Relaxed structures from a DFT study of a single Cu adatom on Cu(111) under 1.5% of biaxial tension

They can include metastable forms and reference structures, such as a clean host or a free molecule. Learned potentials proposed many of the starting structures, and made any amorphous part.

A clean slab (Cu64), relaxed in r2SCAN+rVV10 with the first 32 atoms held:
64
Lattice="10.222 0 0 5.111 8.8525 0 0 0 21.7" pbc="T T F"
Cu 1.278 0.738 2
Cu 3.833 0.738 2
Cu 6.389 0.738 2
Cu 8.944 0.738 2
Cu 2.555 2.951 2
Cu 5.111 2.951 2
Cu 7.667 2.951 2
Cu 10.222 2.951 2
Cu 3.833 5.164 2
Cu 6.389 5.164 2
Cu 8.944 5.164 2
Cu 11.5 5.164 2
Cu 5.111 7.377 2
Cu 7.667 7.377 2
Cu 10.222 7.377 2
Cu 12.778 7.377 2
Cu 2.555 1.475 4.056
Cu 5.111 1.475 4.056
Cu 7.667 1.475 4.056
Cu 10.222 1.475 4.056
Cu 3.833 3.688 4.056
Cu 6.389 3.688 4.056
Cu 8.944 3.688 4.056
Cu 11.5 3.688 4.056
Cu 5.111 5.902 4.056
Cu 7.667 5.902 4.056
Cu 10.222 5.902 4.056
Cu 12.778 5.902 4.056
Cu 6.389 8.115 4.056
Cu 8.944 8.115 4.056
Cu 11.5 8.115 4.056
Cu 14.055 8.115 4.056
Cu 0 0 6.065
Cu 2.555 0 6.065
Cu 5.111 0 6.065
Cu 7.667 0 6.065
Cu 1.278 2.213 6.065
Cu 3.833 2.213 6.065
Cu 6.389 2.213 6.065
Cu 8.944 2.213 6.065
Cu 2.555 4.426 6.065
Cu 5.111 4.426 6.065
Cu 7.666 4.426 6.065
Cu 10.222 4.426 6.065
Cu 3.833 6.639 6.065
Cu 6.389 6.639 6.065
Cu 8.944 6.639 6.065
Cu 11.5 6.639 6.065
Cu 1.278 0.738 8.07
Cu 3.833 0.738 8.07
Cu 6.389 0.738 8.07
Cu 8.944 0.738 8.07
Cu 2.555 2.951 8.07
Cu 5.111 2.951 8.07
Cu 7.667 2.951 8.07
Cu 10.222 2.951 8.07
Cu 3.833 5.164 8.07
Cu 6.389 5.164 8.07
Cu 8.944 5.164 8.07
Cu 11.5 5.164 8.07
Cu 5.111 7.377 8.07
Cu 7.667 7.377 8.07
Cu 10.222 7.377 8.07
Cu 12.778 7.377 8.07

A clean slab (Cu64), relaxed in PBEsol with the first 32 atoms held:
64
Lattice="10.2312 0 0 5.1156 8.8605 0 0 0 21.7195" pbc="T T F"
Cu 1.279 0.738 2.002
Cu 3.837 0.738 2.002
Cu 6.395 0.738 2.002
Cu 8.952 0.738 2.002
Cu 2.558 2.954 2.002
Cu 5.116 2.954 2.002
Cu 7.673 2.954 2.002
Cu 10.231 2.954 2.002
Cu 3.837 5.169 2.002
Cu 6.394 5.169 2.002
Cu 8.952 5.169 2.002
Cu 11.51 5.169 2.002
Cu 5.116 7.384 2.002
Cu 7.673 7.384 2.002
Cu 10.231 7.384 2.002
Cu 12.789 7.384 2.002
Cu 2.558 1.477 4.059
Cu 5.116 1.477 4.059
Cu 7.673 1.477 4.059
Cu 10.231 1.477 4.059
Cu 3.837 3.692 4.059
Cu 6.395 3.692 4.059
Cu 8.952 3.692 4.059
Cu 11.51 3.692 4.059
Cu 5.116 5.907 4.059
Cu 7.673 5.907 4.059
Cu 10.231 5.907 4.059
Cu 12.789 5.907 4.059
Cu 6.395 8.122 4.059
Cu 8.952 8.122 4.059
Cu 11.51 8.122 4.059
Cu 14.068 8.122 4.059
Cu 0 0 6.069
Cu 2.558 0 6.069
Cu 5.116 0 6.069
Cu 7.673 0 6.069
Cu 1.279 2.215 6.069
Cu 3.837 2.215 6.069
Cu 6.395 2.215 6.069
Cu 8.952 2.215 6.069
Cu 2.558 4.43 6.069
Cu 5.116 4.43 6.069
Cu 7.673 4.43 6.069
Cu 10.231 4.43 6.069
Cu 3.837 6.645 6.069
Cu 6.394 6.645 6.069
Cu 8.952 6.645 6.069
Cu 11.51 6.645 6.069
Cu 1.279 0.738 8.074
Cu 3.837 0.738 8.074
Cu 6.395 0.738 8.074
Cu 8.952 0.738 8.074
Cu 2.558 2.954 8.074
Cu 5.116 2.954 8.074
Cu 7.673 2.954 8.074
Cu 10.231 2.954 8.074
Cu 3.837 5.169 8.074
Cu 6.394 5.169 8.074
Cu 8.952 5.169 8.074
Cu 11.51 5.169 8.074
Cu 5.116 7.384 8.074
Cu 7.673 7.384 8.074
Cu 10.231 7.384 8.074
Cu 12.789 7.384 8.074

A clean slab (Cu64), relaxed in RPBE with the first 32 atoms held:
64
Lattice="10.545 0 0 5.2725 9.1322 0 0 0 22.3857" pbc="T T F"
Cu 1.318 0.761 2.063
Cu 3.954 0.761 2.063
Cu 6.591 0.761 2.063
Cu 9.227 0.761 2.063
Cu 2.636 3.044 2.063
Cu 5.272 3.044 2.063
Cu 7.909 3.044 2.063
Cu 10.545 3.044 2.063
Cu 3.954 5.327 2.063
Cu 6.591 5.327 2.063
Cu 9.227 5.327 2.063
Cu 11.863 5.327 2.063
Cu 5.272 7.61 2.063
Cu 7.909 7.61 2.063
Cu 10.545 7.61 2.063
Cu 13.181 7.61 2.063
Cu 2.636 1.522 4.184
Cu 5.272 1.522 4.184
Cu 7.909 1.522 4.184
Cu 10.545 1.522 4.184
Cu 3.954 3.805 4.184
Cu 6.591 3.805 4.184
Cu 9.227 3.805 4.184
Cu 11.863 3.805 4.184
Cu 5.272 6.088 4.184
Cu 7.909 6.088 4.184
Cu 10.545 6.088 4.184
Cu 13.181 6.088 4.184
Cu 6.591 8.371 4.184
Cu 9.227 8.371 4.184
Cu 11.863 8.371 4.184
Cu 14.499 8.371 4.184
Cu 0 0 6.25
Cu 2.636 0 6.25
Cu 5.272 0 6.25
Cu 7.909 0 6.25
Cu 1.318 2.283 6.25
Cu 3.954 2.283 6.25
Cu 6.591 2.283 6.25
Cu 9.227 2.283 6.25
Cu 2.636 4.566 6.25
Cu 5.272 4.566 6.25
Cu 7.909 4.566 6.25
Cu 10.545 4.566 6.25
Cu 3.954 6.849 6.25
Cu 6.591 6.849 6.25
Cu 9.227 6.849 6.25
Cu 11.863 6.849 6.25
Cu 1.318 0.761 8.317
Cu 3.954 0.761 8.317
Cu 6.591 0.761 8.317
Cu 9.227 0.761 8.317
Cu 2.636 3.044 8.317
Cu 5.272 3.044 8.317
Cu 7.909 3.044 8.317
Cu 10.545 3.044 8.317
Cu 3.954 5.327 8.317
Cu 6.591 5.327 8.317
Cu 9.227 5.327 8.317
Cu 11.863 5.327 8.317
Cu 5.272 7.61 8.317
Cu 7.909 7.61 8.317
Cu 10.545 7.61 8.317
Cu 13.181 7.61 8.317
